Relaxed surfaces of TiZr2N3 (P-3m1)

Miller indices refer to the conventional cell with roughly a = 3.2 Å, c = 7.8 Å. A slab's termination, or an adsorbate's site, needn't be the most stable one. Unless it was free, the lattice is the bulk crystal's, which may come from another functional.

A (10-12) slab (15 N, 5 Ti and 10 Zr atoms), relaxed in r2SCAN:
30
Lattice="3.171 0 0 0 9.4801 0 0 0 24.0783" pbc="T T F"
N 0 3.159 7.459
N 0 9.365 7.49
Zr 1.586 1.509 7.599
N 0 6.383 7.598
Zr 1.586 4.796 7.67
Ti 1.586 7.858 7.775
N 1.586 1.561 9.773
Zr 0 3.182 9.809
N 1.586 4.808 9.842
Ti 0 6.284 9.823
N 1.586 7.781 9.781
Zr 0 9.42 9.78
Ti 1.586 4.707 12.039
N 0 6.187 11.997
Zr 1.586 7.807 12.012
N 0 9.447 12.039
Zr 1.586 1.607 12.066
N 0 3.227 12.081
N 1.586 4.606 14.236
N 1.586 1.633 14.297
Ti 0 3.13 14.255
Zr 0 6.232 14.269
N 1.586 7.852 14.305
Zr 0 9.474 14.299
Ti 1.586 1.556 16.304
Zr 1.586 4.618 16.408
N 0 3.031 16.48
Zr 1.586 7.905 16.479
N 0 0.049 16.589
N 0 6.255 16.619

A (10-13) slab (36 N, 12 Ti and 24 Zr atoms), relaxed in r2SCAN:
72
Lattice="6.3421 0 0 1.5855 11.2951 0 0 0 26.2719" pbc="T T F"
Ti 6.342 0.419 7.629
N 1.457 1.644 7.729
N 4.884 1.643 7.735
Zr 3.17 3.045 8.138
Zr 6.34 3.247 8.207
N 4.728 4.729 8.35
N 1.608 4.73 8.352
Zr 3.165 6.23 8.891
Zr 6.345 6.275 8.905
N 1.587 7.797 9.138
N 4.754 7.813 9.133
N 1.584 10.701 9.416
Ti 3.219 9.161 9.582
Ti 6.3 9.158 9.574
N 4.751 10.674 9.68
Zr 1.608 0.981 9.887
Zr 4.719 0.973 9.897
N 3.17 2.629 10.259
N 6.341 2.647 10.281
Zr 1.589 4.24 10.67
Zr 4.753 4.245 10.663
N 3.169 5.822 11.028
N 6.344 5.822 11.033
Ti 1.584 7.269 11.308
Ti 4.758 7.269 11.312
N 3.166 8.746 11.541
N 6.344 8.75 11.549
Zr 1.59 10.378 11.778
Zr 4.748 10.342 11.903
N 1.585 0.63 12.201
N 4.753 0.642 12.152
Zr 3.16 2.213 12.495
Zr 6.346 2.235 12.524
N 1.588 3.813 12.876
N 4.751 3.816 12.873
Ti 3.171 5.277 13.115
Ti 6.342 5.295 13.157
N 1.583 6.758 13.396
N 4.762 6.756 13.399
Zr 3.167 8.336 13.748
Zr 6.353 8.359 13.777
N 1.586 9.942 14.071
N 4.76 9.93 14.12
Zr 4.765 0.23 14.369
Zr 1.581 0.194 14.494
N 3.17 1.822 14.723
N 6.347 1.826 14.731
Ti 1.587 3.303 14.964
Ti 4.755 3.303 14.96
N 6.344 4.75 15.244
N 3.169 4.75 15.239
Zr 1.583 6.332 15.602
Zr 4.76 6.327 15.609
N 3.172 7.925 15.991
N 6.343 7.943 16.013
Zr 1.563 9.59 16.385
Zr 4.794 9.599 16.375
N 6.347 11.193 16.592
Ti 3.213 1.413 16.698
Ti 6.294 1.41 16.69
N 3.173 11.166 16.856
N 1.584 2.775 17.134
N 4.759 2.759 17.139
Zr 3.168 4.297 17.367
Zr 6.348 4.341 17.381
N 1.564 5.842 17.92
N 4.785 5.843 17.922
Zr 3.173 7.325 18.065
Zr 6.343 7.527 18.134
N 1.714 8.927 18.542
N 4.629 8.929 18.537
Ti 3.171 10.153 18.643
